Relaxed structures from a DFT study of cyclo[CH2CH2CH2CHCH] adsorbed on Ni/Si-terminated NiSi(111)

They can include metastable forms and reference structures, such as a clean host or a free molecule. Learned potentials proposed many of the starting structures, and made any amorphous part.

A slab (C5H8Ni42Si48), relaxed in rev-vdW-DF2 with the first 51 atoms held:
103
Lattice="12.2077 0 0 -3.6401 9.4845 0 0 0 25" pbc="T T F"
Si 10.925 0.632 6
Si 5.643 3.794 6
Si 0.36 6.955 6
Ni 10.224 2.833 6.214
Ni 4.942 5.995 6.214
Ni -0.341 9.156 6.214
Si 5.426 0.475 6.349
Si 0.144 3.637 6.349
Si 7.069 6.798 6.349
Si 1.746 1.488 6.425
Si 8.671 4.65 6.425
Si 3.389 7.811 6.425
Ni 3.874 2.291 6.56
Ni -1.409 5.453 6.56
Ni 5.516 8.614 6.56
Si 8.455 1.331 6.774
Si 3.172 4.492 6.774
Si -2.11 7.654 6.774
Ni 6.365 2.25 7.511
Ni 1.083 5.412 7.511
Ni 8.008 8.573 7.511
Ni -0.119 1.743 7.78
Ni 6.806 4.905 7.78
Ni 1.523 8.066 7.78
Si 9.998 2.662 8.517
Si 4.716 5.824 8.517
Si -0.567 8.985 8.517
Ni 2.372 1.702 8.731
Ni 9.297 4.863 8.731
Ni 4.015 8.025 8.731
Si 6.102 0.357 8.942
Si 4.499 2.505 8.866
Si 0.82 3.518 8.942
Si -0.783 5.667 8.866
Si 7.745 6.68 8.942
Si 6.142 8.828 8.866
Ni 8.229 1.16 9.077
Ni 2.947 4.321 9.077
Ni -2.336 7.483 9.077
Si 0.603 0.2 9.291
Si 7.528 3.361 9.291
Si 2.246 6.522 9.291
Ni 10.721 1.119 10.028
Ni 5.438 4.28 10.028
Ni 0.156 7.441 10.028
Ni 4.236 0.612 10.296
Ni -1.046 3.773 10.296
Ni 5.879 6.934 10.296
Si 2.147 1.531 11.033
Si 9.072 4.692 11.033
Si 3.789 7.854 11.033
Ni 1.454 3.717 11.223
Ni 8.367 6.896 11.235
Ni 6.707 0.565 11.264
Si 8.854 1.328 11.417
Si 3.591 4.517 11.419
Si -1.713 7.691 11.394
Si 5.171 2.377 11.475
Si -0.095 5.533 11.455
Si 6.832 8.692 11.526
Ni 0.401 0.029 11.591
Ni 7.306 3.171 11.586
Ni 2.04 6.328 11.57
Si -0.332 2.231 11.768
Si 6.625 5.397 11.793
Si 1.326 8.544 11.767
Ni 9.747 3.125 12.532
Ni 4.509 6.311 12.556
Ni -0.842 9.458 12.634
Ni 3.277 2.61 12.844
Ni -1.984 5.725 12.803
Ni 4.935 8.937 12.88
Si 1.247 3.403 13.599
Si 8.271 6.674 13.648
Si 6.507 0.282 13.672
Ni 5.712 2.514 13.703
Ni 0.477 5.64 13.672
Ni 7.479 8.901 13.761
Ni -0.575 1.914 13.933
Si 7.849 3.203 13.945
Si 2.597 6.331 13.938
Si -1.021 7.46 13.881
Ni 1.158 8.143 13.931
Si 9.474 1.238 14.046
Si 4.254 4.392 14.004
Ni 6.459 5.05 13.985
Si 1.059 0.342 14.188
Si -1.107 4.088 14.235
Si 5.921 7.269 14.222
Si 4.115 0.948 14.29
C 1.851 0.432 15.997
H 1.924 3.276 16.042
C 3.368 0.788 16.063
H -1.955 8.886 16.355
H 0.292 9.444 16.523
H 0.123 1.694 16.604
H 4.25 2.766 16.599
C 1.148 1.449 16.929
C 3.48 2.059 16.947
C 2.074 2.666 16.953
H 1.893 3.331 17.811
H 1.076 1.018 17.942
H 3.76 1.76 17.971

A slab (C5H8Ni42Si48), relaxed in rev-vdW-DF2 with the first 51 atoms held:
103
Lattice="12.2077 0 0 -3.6401 9.4845 0 0 0 25" pbc="T T F"
Si 10.925 0.632 6
Si 5.643 3.794 6
Si 0.36 6.955 6
Ni 10.224 2.833 6.214
Ni 4.942 5.995 6.214
Ni -0.341 9.156 6.214
Si 5.426 0.475 6.349
Si 0.144 3.637 6.349
Si 7.069 6.798 6.349
Si 1.746 1.488 6.425
Si 8.671 4.65 6.425
Si 3.389 7.811 6.425
Ni 3.874 2.291 6.56
Ni -1.409 5.453 6.56
Ni 5.516 8.614 6.56
Si 8.455 1.331 6.774
Si 3.172 4.492 6.774
Si -2.11 7.654 6.774
Ni 6.365 2.25 7.511
Ni 1.083 5.412 7.511
Ni 8.008 8.573 7.511
Ni -0.119 1.743 7.78
Ni 6.806 4.905 7.78
Ni 1.523 8.066 7.78
Si 9.998 2.662 8.517
Si 4.716 5.824 8.517
Si -0.567 8.985 8.517
Ni 2.372 1.702 8.731
Ni 9.297 4.863 8.731
Ni 4.015 8.025 8.731
Si 6.102 0.357 8.942
Si 4.499 2.505 8.866
Si 0.82 3.518 8.942
Si -0.783 5.667 8.866
Si 7.745 6.68 8.942
Si 6.142 8.828 8.866
Ni 8.229 1.16 9.077
Ni 2.947 4.321 9.077
Ni -2.336 7.483 9.077
Si 0.603 0.2 9.291
Si 7.528 3.361 9.291
Si 2.246 6.522 9.291
Ni 10.721 1.119 10.028
Ni 5.438 4.28 10.028
Ni 0.156 7.441 10.028
Ni 4.236 0.612 10.296
Ni -1.046 3.773 10.296
Ni 5.879 6.934 10.296
Si 2.147 1.531 11.033
Si 9.072 4.692 11.033
Si 3.789 7.854 11.033
Ni 6.738 0.56 11.221
Ni 1.439 3.734 11.235
Ni 8.349 6.886 11.272
Si 8.873 1.363 11.414
Si 3.567 4.531 11.388
Si -1.71 7.649 11.419
Si 5.186 2.37 11.454
Si -0.095 5.53 11.527
Si 6.818 8.702 11.463
Ni 0.385 0.01 11.584
Ni 7.319 3.169 11.568
Ni 2.041 6.356 11.594
Si -0.306 2.234 11.793
Si 6.603 5.384 11.781
Si 1.32 8.559 11.773
Ni -0.81 9.445 12.53
Ni 9.783 3.151 12.564
Ni 4.441 6.3 12.629
Ni 3.297 2.556 12.804
Ni 4.927 8.94 12.809
Ni -1.99 5.775 12.887
Si 6.552 0.258 13.608
Si 1.338 3.496 13.644
Ni 5.753 2.491 13.674
Si 8.145 6.602 13.684
Ni 7.362 8.838 13.687
Ni 0.541 5.722 13.768
Si 0.932 0.032 13.941
Si 7.87 3.197 13.934
Si 4.237 4.31 13.861
Ni 1.108 8.211 13.936
Si 9.531 1.224 14.001
Ni -0.467 1.879 13.985
Ni 6.413 5.008 13.959
Si -1.068 7.56 14.045
Si 4.197 0.906 14.225
Si -1.014 4.096 14.233
Si 2.689 6.543 14.217
Si 5.75 7.293 14.284
C 3.487 6.802 16.003
C 4.887 7.471 16.005
H 4.796 8.567 16.101
H 3.273 4.604 16.365
H 5.659 4.82 16.472
H 2.763 7.488 16.474
C 3.632 5.516 16.874
H 6.728 6.924 17.115
C 5.124 5.413 17.239
C 5.632 6.854 17.201
H 3.016 5.622 17.781
H 5.338 7.385 18.123
H 5.292 4.915 18.206

A slab (C5H8Ni42Si48), relaxed in rev-vdW-DF2 with the first 51 atoms held:
103
Lattice="12.2077 0 0 -3.6401 9.4845 0 0 0 25" pbc="T T F"
Si 10.925 0.632 6
Si 5.643 3.794 6
Si 0.36 6.955 6
Ni 10.224 2.833 6.214
Ni 4.942 5.995 6.214
Ni -0.341 9.156 6.214
Si 5.426 0.475 6.349
Si 0.144 3.637 6.349
Si 7.069 6.798 6.349
Si 1.746 1.488 6.425
Si 8.671 4.65 6.425
Si 3.389 7.811 6.425
Ni 3.874 2.291 6.56
Ni -1.409 5.453 6.56
Ni 5.516 8.614 6.56
Si 8.455 1.331 6.774
Si 3.172 4.492 6.774
Si -2.11 7.654 6.774
Ni 6.365 2.25 7.511
Ni 1.083 5.412 7.511
Ni 8.008 8.573 7.511
Ni -0.119 1.743 7.78
Ni 6.806 4.905 7.78
Ni 1.523 8.066 7.78
Si 9.998 2.662 8.517
Si 4.716 5.824 8.517
Si -0.567 8.985 8.517
Ni 2.372 1.702 8.731
Ni 9.297 4.863 8.731
Ni 4.015 8.025 8.731
Si 6.102 0.357 8.942
Si 4.499 2.505 8.866
Si 0.82 3.518 8.942
Si -0.783 5.667 8.866
Si 7.745 6.68 8.942
Si 6.142 8.828 8.866
Ni 8.229 1.16 9.077
Ni 2.947 4.321 9.077
Ni -2.336 7.483 9.077
Si 0.603 0.2 9.291
Si 7.528 3.361 9.291
Si 2.246 6.522 9.291
Ni 10.721 1.119 10.028
Ni 5.438 4.28 10.028
Ni 0.156 7.441 10.028
Ni 4.236 0.612 10.296
Ni -1.046 3.773 10.296
Ni 5.879 6.934 10.296
Si 2.147 1.531 11.033
Si 9.072 4.692 11.033
Si 3.789 7.854 11.033
Ni 6.738 0.56 11.22
Ni 1.439 3.734 11.235
Ni 8.348 6.885 11.272
Si 8.873 1.362 11.414
Si 3.567 4.531 11.39
Si -1.711 7.649 11.419
Si 5.186 2.37 11.455
Si -0.095 5.53 11.527
Si 6.818 8.702 11.464
Ni 0.384 0.01 11.584
Ni 7.319 3.169 11.568
Ni 2.041 6.356 11.594
Si -0.306 2.234 11.793
Si 6.603 5.383 11.78
Si 1.32 8.559 11.772
Ni -0.811 9.445 12.53
Ni 9.783 3.151 12.564
Ni 4.442 6.3 12.628
Ni 3.296 2.558 12.804
Ni 4.926 8.939 12.812
Ni -1.99 5.775 12.887
Si 6.551 0.26 13.607
Si 1.337 3.496 13.644
Ni 5.751 2.492 13.675
Si 8.144 6.602 13.684
Ni 7.361 8.837 13.688
Ni 0.541 5.722 13.767
Si 0.931 0.032 13.941
Si 7.868 3.196 13.934
Si 4.233 4.313 13.867
Ni 1.106 8.211 13.934
Si 9.53 1.223 14.002
Ni -0.468 1.879 13.985
Ni 6.412 5.006 13.958
Si -1.069 7.559 14.046
Si 4.196 0.907 14.225
Si -1.014 4.097 14.232
Si 2.689 6.544 14.215
Si 5.75 7.29 14.287
C 3.476 6.825 16.003
C 4.891 7.463 16.01
H 4.822 8.56 16.117
H 3.178 4.645 16.41
H 2.76 7.536 16.45
H 5.577 4.783 16.488
C 3.578 5.552 16.897
H 6.721 6.855 17.108
C 5.623 6.822 17.203
C 5.067 5.399 17.253
H 2.976 5.702 17.808
H 5.356 7.367 18.125
H 5.224 4.904 18.223

A slab (C5H8Ni42Si48), relaxed in rev-vdW-DF2 with the first 51 atoms held:
103
Lattice="12.2077 0 0 -3.6401 9.4845 0 0 0 25" pbc="T T F"
Si 10.925 0.632 6
Si 5.643 3.794 6
Si 0.36 6.955 6
Ni 10.224 2.833 6.214
Ni 4.942 5.995 6.214
Ni -0.341 9.156 6.214
Si 5.426 0.475 6.349
Si 0.144 3.637 6.349
Si 7.069 6.798 6.349
Si 1.746 1.488 6.425
Si 8.671 4.65 6.425
Si 3.389 7.811 6.425
Ni 3.874 2.291 6.56
Ni -1.409 5.453 6.56
Ni 5.516 8.614 6.56
Si 8.455 1.331 6.774
Si 3.172 4.492 6.774
Si -2.11 7.654 6.774
Ni 6.365 2.25 7.511
Ni 1.083 5.412 7.511
Ni 8.008 8.573 7.511
Ni -0.119 1.743 7.78
Ni 6.806 4.905 7.78
Ni 1.523 8.066 7.78
Si 9.998 2.662 8.517
Si 4.716 5.824 8.517
Si -0.567 8.985 8.517
Ni 2.372 1.702 8.731
Ni 9.297 4.863 8.731
Ni 4.015 8.025 8.731
Si 6.102 0.357 8.942
Si 4.499 2.505 8.866
Si 0.82 3.518 8.942
Si -0.783 5.667 8.866
Si 7.745 6.68 8.942
Si 6.142 8.828 8.866
Ni 8.229 1.16 9.077
Ni 2.947 4.321 9.077
Ni -2.336 7.483 9.077
Si 0.603 0.2 9.291
Si 7.528 3.361 9.291
Si 2.246 6.522 9.291
Ni 10.721 1.119 10.028
Ni 5.438 4.28 10.028
Ni 0.156 7.441 10.028
Ni 4.236 0.612 10.296
Ni -1.046 3.773 10.296
Ni 5.879 6.934 10.296
Si 2.147 1.531 11.033
Si 9.072 4.692 11.033
Si 3.789 7.854 11.033
Ni 6.737 0.557 11.224
Ni 1.441 3.734 11.234
Ni 8.35 6.887 11.265
Si 8.872 1.357 11.416
Si 3.569 4.528 11.392
Si -1.711 7.651 11.417
Si 5.188 2.37 11.457
Si -0.095 5.53 11.525
Si 6.815 8.701 11.472
Ni 0.382 0.011 11.586
Ni 7.322 3.168 11.571
Ni 2.042 6.352 11.592
Si -0.301 2.236 11.793
Si 6.608 5.383 11.769
Si 1.315 8.556 11.77
Ni -0.817 9.448 12.531
Ni 9.79 3.151 12.556
Ni 4.439 6.294 12.633
Ni 3.298 2.564 12.803
Ni 4.922 8.935 12.834
Ni -1.992 5.776 12.881
Si 6.538 0.245 13.607
Si 1.345 3.517 13.647
Ni 5.761 2.482 13.676
Si 8.147 6.607 13.675
Ni 7.357 8.841 13.699
Ni 0.539 5.738 13.762
Si 0.927 0.041 13.946
Si 7.881 3.18 13.937
Si 4.261 4.299 13.879
Ni 6.437 4.99 13.936
Ni 1.072 8.233 13.931
Si 9.538 1.23 14
Ni -0.464 1.887 13.986
Si -1.09 7.562 14.045
Si 4.179 0.924 14.228
Si -1.011 4.104 14.227
Si 2.68 6.619 14.187
Si 5.758 7.281 14.285
C 3.48 6.726 15.979
C 4.971 7.198 16.034
H 4.707 9.367 16.198
H 3.423 5.68 16.328
H 2.184 8.447 16.407
H 5.562 6.45 16.593
C 4.949 8.506 16.848
C 2.713 7.651 16.959
H 5.919 8.718 17.321
H 1.949 7.099 17.526
C 3.8 8.285 17.838
H 3.465 9.213 18.327
H 4.117 7.582 18.627
